Relaxed crystal structures

La4S3I (P63/mmc), relaxed in r2SCAN:
{"group": "P6_3/mmc", "cell": {"a": 4.174, "c": 29.367}, "sites": [["La", "4e", 0, 0, 0.1688], ["La", "4f", "1/3", "2/3", 0.0596], ["S", "2a", 0, 0, 0], ["S", "4f", "1/3", "2/3", 0.6149], ["I", "2c", "1/3", "2/3", 0.25]]}

KDy3S4 (P63/mmc), relaxed in r2SCAN:
{"group": "P6_3/mmc", "cell": {"a": 3.957, "c": 27.319}, "sites": [["K", "2c", "1/3", "2/3", 0.25], ["Dy", "2a", 0, 0, 0], ["Dy", "4f", "1/3", "2/3", 0.615], ["S", "4e", 0, 0, 0.1697], ["S", "4f", "1/3", "2/3", 0.0576]]}

KDyS2 (P63/mmc), relaxed in r2SCAN:
{"group": "P6_3/mmc", "cell": {"a": 4.027, "c": 14.71}, "sites": [["Dy", "2a", 0, 0, 0], ["K", "2c", "1/3", "2/3", 0.25], ["S", "4f", "1/3", "2/3", 0.601]]}

Ce3Au2Sb3 (P63/mmc), relaxed in r2SCAN:
{"group": "P6_3/mmc", "cell": {"a": 4.637, "c": 24.401}, "sites": [["Ce", "2c", "1/3", "2/3", 0.25], ["Ce", "4f", "1/3", "2/3", 0.0758], ["Au", "4e", 0, 0, 0.1888], ["Sb", "2a", 0, 0, 0], ["Sb", "4f", "1/3", "2/3", 0.6533]]}
